Relaxed point defects in ZrYAl (I4/mmm)

Each is one defect in a periodic cell, named by the atoms that it adds and removes. Nearby atoms may have rearranged, and its site needn't be the most stable one. Unless it was free, the lattice is the bulk crystal's, which may come from another functional.

One interstitial N atom (Al16NY16Zr16, net moment 9.8 μB), relaxed in r2SCAN with the lattice free:
49
Lattice="0 -0.0001 -16.2728 -8.5982 0.0001 16.2728 0 8.5982 16.2728" pbc="T T T"
Al -2.163 2.161 -6.097
Y -2.14 2.139 -2.861
Zr -4.297 2.149 -0.015
Zr -2.15 4.296 -0.015
Al -4.297 4.296 2.029
Y -6.454 2.139 2.83
Y -2.14 2.139 2.83
Y -2.14 6.452 2.83
Y -4.297 4.296 5.242
Al -6.431 2.162 6.067
Al -2.163 2.162 6.067
Al -2.163 6.43 6.067
Zr -8.596 2.185 8.121
Zr -4.297 2.195 8.121
Zr -6.397 4.296 8.121
Zr -2.197 4.296 8.121
Zr -4.297 6.396 8.121
Zr -2.186 8.595 8.121
Al -6.431 2.162 10.176
Al -6.431 6.43 10.176
Al -2.163 6.43 10.176
Y -8.596 4.296 10.967
Y -4.297 4.296 11
Y -4.297 8.595 10.967
Y -6.454 2.139 13.412
Y -6.454 6.452 13.412
Y -2.14 6.452 13.412
Al -8.596 4.296 14.21
Al -4.297 4.296 14.213
Al -4.297 8.595 14.21
Zr -8.596 2.145 16.258
Zr -6.444 4.296 16.258
Zr -8.596 6.446 16.258
Zr -4.297 6.443 16.258
Zr -6.448 8.595 16.258
Zr -2.146 8.595 16.258
Al -8.596 4.296 18.305
Al -8.596 8.595 18.331
Al -4.297 8.595 18.305
Y -6.454 6.452 19.103
Y -8.596 4.296 21.548
Y -4.297 8.595 21.548
Y -8.596 8.595 21.697
Al -6.431 6.43 22.339
Zr -8.596 6.406 24.394
N -8.596 8.595 24.394
Zr -6.408 8.595 24.394
Y -8.596 8.595 27.091
Al -8.596 8.595 30.457
